Relaxed surfaces of Pd3S (Cmcm)

Miller indices refer to the conventional cell with roughly a = 7.4 Å, b = 5.3 Å, c = 6.4 Å. A slab's termination, or an adsorbate's site, needn't be the most stable one. Unless it was free, the lattice is the bulk crystal's, which may come from another functional.

A (112) slab with CO added as an adsorbate (1 C, 1 O, 48 Pd and 16 S atoms), relaxed in r2SCAN with the first 32 atoms held:
66
Lattice="9.0981 0 0 -1.7496 10.7716 0 0 0 23.8059" pbc="T T F"
S 0.938 1.74 6.188
S 5.487 1.74 6.188
Pd 3.17 1.355 6.725
Pd 7.719 1.355 6.725
Pd -0.873 7.959 6.707
Pd 3.676 7.959 6.707
Pd 0.095 3.744 6.812
Pd 4.644 3.744 6.812
Pd 1.415 9.34 6.844
Pd 5.964 9.34 6.844
Pd 1.377 6.442 6.997
Pd 5.926 6.442 6.997
S 3.602 5.74 7.203
S 8.151 5.74 7.203
Pd -0.852 10.721 7.637
Pd 3.697 10.721 7.637
Pd 2.263 4.229 8.475
Pd 6.813 4.229 8.475
S 2.37 9.082 8.871
S 6.919 9.082 8.871
Pd 0.069 8.551 9.264
Pd 4.618 8.551 9.264
Pd 3.149 0.336 9.365
Pd 7.698 0.336 9.365
Pd 0 5.722 9.365
Pd 4.549 5.722 9.365
Pd -0.069 2.892 9.466
Pd 4.48 2.892 9.466
S 2.179 2.362 9.859
S 6.728 2.362 9.859
Pd 2.307 7.2 10.264
Pd 6.856 7.2 10.264
Pd 0.837 0.78 11.083
Pd 5.373 0.786 11.094
S 0.955 5.566 11.422
S 5.5 5.598 11.423
Pd 3.191 5.084 11.825
Pd 7.732 5.06 11.814
Pd -0.017 7.558 11.937
Pd 4.555 7.615 11.94
Pd 1.307 10.065 11.872
Pd 3.133 2.273 11.961
Pd 7.686 2.272 11.954
Pd 5.849 10.16 11.992
S -0.992 9.598 12.404
S 3.544 9.645 12.449
Pd 0.864 3.739 12.839
Pd 5.406 3.768 12.84
Pd 2.216 7.981 13.601
Pd 6.777 8.004 13.654
S 8.615 2.247 14.117
S 4.065 2.279 14.127
Pd 1.738 1.567 14.345
Pd 6.286 1.575 14.315
Pd 4.029 0.02 14.363
Pd 3.017 4.259 14.502
Pd 7.586 4.252 14.497
Pd 4.525 9.371 14.463
Pd -0.051 9.465 14.529
Pd 8.496 0.033 14.587
Pd -0.058 6.637 14.593
Pd 4.496 6.617 14.582
S 6.724 6.243 15.139
S 2.177 6.252 15.128
C 0.54 9.44 16.322
O 0.864 9.421 17.413

A (112) slab with CO added as an adsorbate (1 C, 1 O, 48 Pd and 16 S atoms), relaxed in r2SCAN with the first 32 atoms held:
66
Lattice="9.0981 0 0 -1.7496 10.7716 0 0 0 23.8059" pbc="T T F"
S 0.938 1.74 6.188
S 5.487 1.74 6.188
Pd 3.17 1.355 6.725
Pd 7.719 1.355 6.725
Pd -0.873 7.959 6.707
Pd 3.676 7.959 6.707
Pd 0.095 3.744 6.812
Pd 4.644 3.744 6.812
Pd 1.415 9.34 6.844
Pd 5.964 9.34 6.844
Pd 1.377 6.442 6.997
Pd 5.926 6.442 6.997
S 3.602 5.74 7.203
S 8.151 5.74 7.203
Pd -0.852 10.721 7.637
Pd 3.697 10.721 7.637
Pd 2.263 4.229 8.475
Pd 6.813 4.229 8.475
S 2.37 9.082 8.871
S 6.919 9.082 8.871
Pd 0.069 8.551 9.264
Pd 4.618 8.551 9.264
Pd 3.149 0.336 9.365
Pd 7.698 0.336 9.365
Pd 0 5.722 9.365
Pd 4.549 5.722 9.365
Pd -0.069 2.892 9.466
Pd 4.48 2.892 9.466
S 2.179 2.362 9.859
S 6.728 2.362 9.859
Pd 2.307 7.2 10.264
Pd 6.856 7.2 10.264
Pd 0.829 0.772 11.065
Pd 5.373 0.807 11.103
S 0.953 5.573 11.431
S 5.498 5.598 11.431
Pd 3.186 5.078 11.817
Pd 7.735 5.071 11.816
Pd -0.005 7.581 11.925
Pd 4.551 7.617 11.936
Pd 3.114 2.276 11.96
Pd 7.685 2.284 11.958
Pd 1.324 10.168 11.977
Pd 5.841 10.167 11.981
S -1.012 9.59 12.358
S 3.545 9.64 12.415
Pd 5.404 3.763 12.836
Pd 0.862 3.755 12.866
Pd 2.219 8.028 13.608
Pd 6.769 8.065 13.678
S 4.035 2.26 14.118
S 8.606 2.259 14.12
Pd 6.228 1.517 14.256
Pd 1.745 1.608 14.387
Pd 4.469 9.462 14.448
Pd 3.05 4.294 14.5
Pd 7.559 4.261 14.497
Pd 0.013 9.533 14.45
Pd 8.508 0.051 14.57
Pd -0.055 6.666 14.575
Pd 4.502 6.683 14.598
Pd 3.976 0.048 15
S 2.184 6.28 15.107
S 6.735 6.273 15.125
C 0.836 9.927 16.217
O 0.798 9.864 17.37

A (112) slab (18 Pd and 6 S atoms), relaxed in RPBE with the first 14 atoms held:
24
Lattice="4.6105 0 0 -1.7813 10.9712 0 0 0 21.3554" pbc="T T F"
S 0.91 1.846 6.181
Pd 3.181 1.459 6.718
Pd -0.881 8.153 6.72
Pd 0.084 3.879 6.822
Pd 1.43 9.577 6.853
Pd 1.414 6.606 7.003
S -0.935 5.912 7.246
Pd 0.897 0.032 7.636
Pd 2.288 4.389 8.523
S 2.382 9.362 8.908
Pd 0.048 8.824 9.311
Pd 3.196 0.44 9.428
Pd 0 5.926 9.428
Pd -0.048 3.028 9.544
S 2.196 2.479 9.959
Pd 2.298 7.47 10.295
Pd 0.867 0.849 11.228
S 0.926 5.942 11.61
Pd 3.181 5.255 11.837
Pd 3.164 2.28 12.005
Pd -0.107 7.971 12.025
Pd 0.863 3.703 12.147
Pd 1.408 10.394 12.139
S -0.934 10 12.676

A (112) slab with N added as an adsorbate (1 N, 36 Pd and 12 S atoms), relaxed in RPBE with the first 28 atoms held:
49
Lattice="9.221 0 0 -1.7813 10.9712 0 0 0 21.3554" pbc="T T F"
S 0.91 1.846 6.181
S 5.52 1.846 6.181
Pd 3.181 1.459 6.718
Pd 7.792 1.459 6.718
Pd -0.881 8.153 6.72
Pd 3.73 8.153 6.72
Pd 0.084 3.879 6.822
Pd 4.695 3.879 6.822
Pd 1.43 9.577 6.853
Pd 6.041 9.577 6.853
Pd 1.414 6.606 7.003
Pd 6.025 6.606 7.003
S -0.935 5.912 7.246
S 3.675 5.912 7.246
Pd 0.897 0.032 7.636
Pd 5.508 0.032 7.636
Pd 2.288 4.389 8.523
Pd 6.899 4.389 8.523
S 2.382 9.362 8.908
S 6.992 9.362 8.908
Pd 0.048 8.824 9.311
Pd 4.659 8.824 9.311
Pd 3.196 0.44 9.428
Pd 7.806 0.44 9.428
Pd 0 5.926 9.428
Pd 4.611 5.926 9.428
Pd -0.048 3.028 9.544
Pd 4.562 3.028 9.544
S 2.2 2.479 9.943
S 6.804 2.477 9.938
Pd 6.939 7.47 10.253
Pd 2.315 7.458 10.386
Pd 0.863 0.834 11.196
Pd 5.493 0.812 11.175
S 0.892 6.003 11.614
S 5.619 6.01 11.555
Pd 7.807 5.234 11.842
Pd 7.733 2.381 11.987
Pd 4.55 8.005 12.032
Pd 3.175 2.088 12.101
Pd 0.962 3.739 12.095
Pd -0.2 7.969 12.063
Pd 1.441 10.264 12.076
Pd 3.152 5.398 12.235
Pd 6.029 10.459 12.168
Pd 5.367 3.79 12.351
S -0.928 10.036 12.695
S 3.705 10.012 12.698
N 3.573 3.669 13.064

A (112) slab with N added as an adsorbate (1 N, 36 Pd and 12 S atoms), relaxed in RPBE with the first 28 atoms held:
49
Lattice="9.221 0 0 -1.7813 10.9712 0 0 0 21.3554" pbc="T T F"
S 0.91 1.846 6.181
S 5.52 1.846 6.181
Pd 3.181 1.459 6.718
Pd 7.792 1.459 6.718
Pd -0.881 8.153 6.72
Pd 3.73 8.153 6.72
Pd 0.084 3.879 6.822
Pd 4.695 3.879 6.822
Pd 1.43 9.577 6.853
Pd 6.041 9.577 6.853
Pd 1.414 6.606 7.003
Pd 6.025 6.606 7.003
S -0.935 5.912 7.246
S 3.675 5.912 7.246
Pd 0.897 0.032 7.636
Pd 5.508 0.032 7.636
Pd 2.288 4.389 8.523
Pd 6.899 4.389 8.523
S 2.382 9.362 8.908
S 6.992 9.362 8.908
Pd 0.048 8.824 9.311
Pd 4.659 8.824 9.311
Pd 3.196 0.44 9.428
Pd 7.806 0.44 9.428
Pd 0 5.926 9.428
Pd 4.611 5.926 9.428
Pd -0.048 3.028 9.544
Pd 4.562 3.028 9.544
S 2.199 2.482 9.946
S 6.82 2.495 9.945
Pd 2.292 7.447 10.276
Pd 6.869 7.512 10.373
Pd 0.953 0.778 11.232
Pd 5.481 0.845 11.361
S 0.955 5.905 11.594
S 5.539 5.962 11.628
Pd 3.215 5.229 11.835
Pd 7.811 5.248 11.832
Pd 7.829 2.206 11.968
Pd 3.187 2.253 11.985
Pd -0.124 7.9 12.024
Pd 0.888 3.677 12.14
Pd 5.529 3.684 12.083
Pd 4.416 7.959 12.103
Pd 1.526 10.196 12.079
Pd 6.14 10.216 12.055
S -0.794 9.974 12.717
N 3.142 9.307 13.034
S 4.19 10.532 13.163

A (112) slab (36 Pd and 12 S atoms), relaxed in RPBE with the first 28 atoms held:
48
Lattice="9.221 0 0 -1.7813 10.9712 0 0 0 21.3554" pbc="T T F"
S 0.91 1.846 6.181
S 5.52 1.846 6.181
Pd 3.181 1.459 6.718
Pd 7.792 1.459 6.718
Pd -0.881 8.153 6.72
Pd 3.73 8.153 6.72
Pd 0.084 3.879 6.822
Pd 4.695 3.879 6.822
Pd 1.43 9.577 6.853
Pd 6.041 9.577 6.853
Pd 1.414 6.606 7.003
Pd 6.025 6.606 7.003
S -0.935 5.912 7.246
S 3.675 5.912 7.246
Pd 0.897 0.032 7.636
Pd 5.508 0.032 7.636
Pd 2.288 4.389 8.523
Pd 6.899 4.389 8.523
S 2.382 9.362 8.908
S 6.992 9.362 8.908
Pd 0.048 8.824 9.311
Pd 4.659 8.824 9.311
Pd 3.196 0.44 9.428
Pd 7.806 0.44 9.428
Pd 0 5.926 9.428
Pd 4.611 5.926 9.428
Pd -0.048 3.028 9.544
Pd 4.562 3.028 9.544
S 2.195 2.476 9.956
S 6.808 2.48 9.966
Pd 2.3 7.466 10.289
Pd 6.911 7.472 10.298
Pd 0.868 0.841 11.225
Pd 5.477 0.842 11.228
S 0.929 5.937 11.606
S 5.535 5.943 11.606
Pd 3.181 5.233 11.811
Pd 7.793 5.258 11.837
Pd 3.165 2.279 11.998
Pd 7.781 2.264 12.008
Pd -0.096 7.968 12.022
Pd 4.503 7.967 12.024
Pd 0.857 3.699 12.148
Pd 5.486 3.696 12.115
Pd 1.412 10.395 12.136
Pd 6.023 10.38 12.125
S -0.929 9.993 12.676
S 3.68 9.996 12.681

A (112) slab with O2H added as an adsorbate (1 H, 2 O, 48 Pd and 16 S atoms), relaxed in r2SCAN with the first 32 atoms held:
67
Lattice="9.0981 0 0 -1.7496 10.7716 0 0 0 23.8059" pbc="T T F"
S 0.938 1.74 6.188
S 5.487 1.74 6.188
Pd 3.17 1.355 6.725
Pd 7.719 1.355 6.725
Pd -0.873 7.959 6.707
Pd 3.676 7.959 6.707
Pd 0.095 3.744 6.812
Pd 4.644 3.744 6.812
Pd 1.415 9.34 6.844
Pd 5.964 9.34 6.844
Pd 1.377 6.442 6.997
Pd 5.926 6.442 6.997
S 3.602 5.74 7.203
S 8.151 5.74 7.203
Pd -0.852 10.721 7.637
Pd 3.697 10.721 7.637
Pd 2.263 4.229 8.475
Pd 6.813 4.229 8.475
S 2.37 9.082 8.871
S 6.919 9.082 8.871
Pd 0.069 8.551 9.264
Pd 4.618 8.551 9.264
Pd 3.149 0.336 9.365
Pd 7.698 0.336 9.365
Pd 0 5.722 9.365
Pd 4.549 5.722 9.365
Pd -0.069 2.892 9.466
Pd 4.48 2.892 9.466
S 2.179 2.362 9.859
S 6.728 2.362 9.859
Pd 2.307 7.2 10.264
Pd 6.856 7.2 10.264
Pd 0.837 0.764 11.088
Pd 5.386 0.793 11.078
S 0.941 5.586 11.431
S 5.502 5.598 11.43
Pd 3.183 5.089 11.824
Pd 7.733 5.077 11.822
Pd 3.128 2.276 11.944
Pd -0.026 7.599 11.928
Pd 4.579 7.625 11.932
Pd 7.691 2.291 11.95
Pd 1.349 10.183 11.998
Pd 5.862 10.194 12.02
S -0.98 9.618 12.446
S 3.566 9.637 12.396
Pd 5.4 3.758 12.832
Pd 0.862 3.763 12.854
Pd 2.232 7.963 13.511
Pd 6.746 8.095 13.715
S 4.063 2.204 14.076
S 8.579 2.234 14.122
Pd 6.275 1.537 14.272
Pd 1.708 1.59 14.31
Pd 0.039 9.507 14.439
Pd 3.06 4.239 14.498
Pd 7.564 4.255 14.497
Pd 4.384 9.501 14.457
Pd 8.502 0.017 14.643
Pd -0.054 6.652 14.561
Pd 4.503 6.667 14.594
S 2.197 6.243 15.045
S 6.742 6.274 15.12
Pd 3.952 0.224 15.158
O 1.221 9.448 16.147
O 0.574 10.015 17.322
H 0.893 9.396 17.994

A (112) slab with O2H added as an adsorbate (1 H, 2 O, 48 Pd and 16 S atoms), relaxed in r2SCAN with the first 32 atoms held:
67
Lattice="9.0981 0 0 -1.7496 10.7716 0 0 0 23.8059" pbc="T T F"
S 0.938 1.74 6.188
S 5.487 1.74 6.188
Pd 3.17 1.355 6.725
Pd 7.719 1.355 6.725
Pd -0.873 7.959 6.707
Pd 3.676 7.959 6.707
Pd 0.095 3.744 6.812
Pd 4.644 3.744 6.812
Pd 1.415 9.34 6.844
Pd 5.964 9.34 6.844
Pd 1.377 6.442 6.997
Pd 5.926 6.442 6.997
S 3.602 5.74 7.203
S 8.151 5.74 7.203
Pd -0.852 10.721 7.637
Pd 3.697 10.721 7.637
Pd 2.263 4.229 8.475
Pd 6.813 4.229 8.475
S 2.37 9.082 8.871
S 6.919 9.082 8.871
Pd 0.069 8.551 9.264
Pd 4.618 8.551 9.264
Pd 3.149 0.336 9.365
Pd 7.698 0.336 9.365
Pd 0 5.722 9.365
Pd 4.549 5.722 9.365
Pd -0.069 2.892 9.466
Pd 4.48 2.892 9.466
S 2.179 2.362 9.859
S 6.728 2.362 9.859
Pd 2.307 7.2 10.264
Pd 6.856 7.2 10.264
Pd 0.839 0.768 11.07
Pd 5.384 0.799 11.08
S 0.944 5.589 11.43
S 5.498 5.587 11.435
Pd 3.181 5.085 11.825
Pd 7.73 5.073 11.819
Pd 7.696 2.29 11.947
Pd -0.019 7.599 11.927
Pd 4.57 7.618 11.928
Pd 3.12 2.271 11.953
Pd 1.352 10.193 12.026
Pd 5.873 10.194 12.013
S -0.95 9.634 12.432
S 3.572 9.633 12.375
Pd 5.398 3.738 12.819
Pd 0.856 3.769 12.857
Pd 2.219 7.988 13.537
Pd 6.748 8.095 13.693
S 4.034 2.148 14.086
S 8.584 2.255 14.123
Pd 6.267 1.528 14.248
Pd 1.69 1.58 14.332
Pd 4.409 9.499 14.429
Pd 3.065 4.204 14.499
Pd 7.553 4.269 14.494
Pd -0.025 9.496 14.51
Pd 8.486 0.039 14.647
Pd -0.059 6.665 14.578
Pd 4.503 6.66 14.577
Pd 3.95 0.173 15.15
S 2.204 6.229 15.05
S 6.734 6.283 15.104
H 2.257 8.511 16.347
O 0.449 9.127 16.425
O 1.874 9.374 16.6
